Relaxed structures: In0.875Ga0.125As/In0.8125Al0.1875As on GaSb(001)

Each layer is strained to the substrate's lattice, and an alloy is one quasirandom cell.

A superlattice of the two layers (Al5As48Ga3In40), relaxed in r2SCAN:
96
Lattice="8.6394 0 0 0 8.6394 0 0 0 35.4919" pbc="T T T"
Ga 4.34 4.336 0.728
In 8.623 4.339 0.717
In 4.336 8.617 0.723
In 8.621 8.615 0.669
As 2.257 4.331 2.12
As 6.493 0.002 2.217
As 6.384 4.319 2.15
As 2.145 8.633 2.187
In 2.175 2.177 3.69
In 6.466 2.177 3.697
In 2.174 6.465 3.679
In 6.465 6.464 3.687
As 4.33 2.157 5.235
As 8.63 2.167 5.211
As 0.001 6.47 5.178
As 4.318 6.483 5.202
In 4.341 4.339 6.724
In 8.617 4.339 6.717
In 4.339 8.62 6.733
In 8.616 8.618 6.726
As 2.166 0 8.213
As 2.156 4.32 8.187
As 6.482 4.416 8.276
As 6.467 8.535 8.302
In 2.178 2.174 9.703
In 6.466 2.17 9.702
In 2.172 6.465 9.702
Ga 6.462 6.458 9.71
As 8.54 6.489 11.091
As 0.002 2.145 11.175
As 4.323 2.252 11.238
As 4.412 6.386 11.158
Ga 4.341 4.334 12.601
In 8.623 4.338 12.616
In 4.339 8.621 12.623
In 8.62 8.617 12.665
As 2.266 4.333 14.002
As 6.377 4.319 14.031
As 2.182 8.633 14.137
As 6.457 0.002 14.171
In 2.208 2.205 15.604
In 6.437 2.204 15.613
In 2.208 6.44 15.596
In 6.435 6.437 15.604
As 0.002 6.468 17.042
As 8.633 2.171 17.074
As 4.332 2.268 17.205
As 4.32 6.374 17.175
Al 4.337 4.34 18.588
In 8.618 4.337 18.572
In 4.339 8.624 18.583
In 8.615 8.621 18.576
As 2.258 4.324 19.936
As 6.38 4.423 20.026
As 2.165 0.003 20.052
As 6.467 8.539 20.141
In 2.201 2.201 21.497
In 6.444 2.197 21.496
In 2.196 6.445 21.5
Al 6.445 6.445 21.497
As 0.003 2.167 22.941
As 8.539 6.466 22.853
As 4.423 6.378 22.97
As 4.323 2.26 23.06
Al 4.339 4.338 24.414
In 8.624 4.339 24.411
In 4.337 8.618 24.42
In 8.621 8.616 24.414
As 2.263 4.333 25.796
As 6.378 4.32 25.825
As 6.471 0.003 25.945
As 2.168 8.634 25.914
In 2.2 2.201 27.391
In 6.444 2.2 27.398
In 2.199 6.445 27.382
In 6.441 6.443 27.39
As 0.001 6.473 28.836
As 8.632 2.167 28.868
As 4.332 2.262 28.983
As 4.319 6.38 28.953
Al 4.337 4.339 30.36
In 8.617 4.338 30.36
In 4.338 8.623 30.371
In 8.614 8.621 30.373
As 2.262 4.323 31.713
As 2.168 0.003 31.846
As 6.373 4.423 31.805
As 6.461 8.538 31.935
In 2.204 2.209 33.282
In 6.439 2.203 33.281
In 2.199 6.437 33.284
Al 6.441 6.436 33.284
As 8.538 6.452 34.628
As 0.002 2.18 34.717
As 4.42 6.376 34.762
As 4.322 2.26 34.852
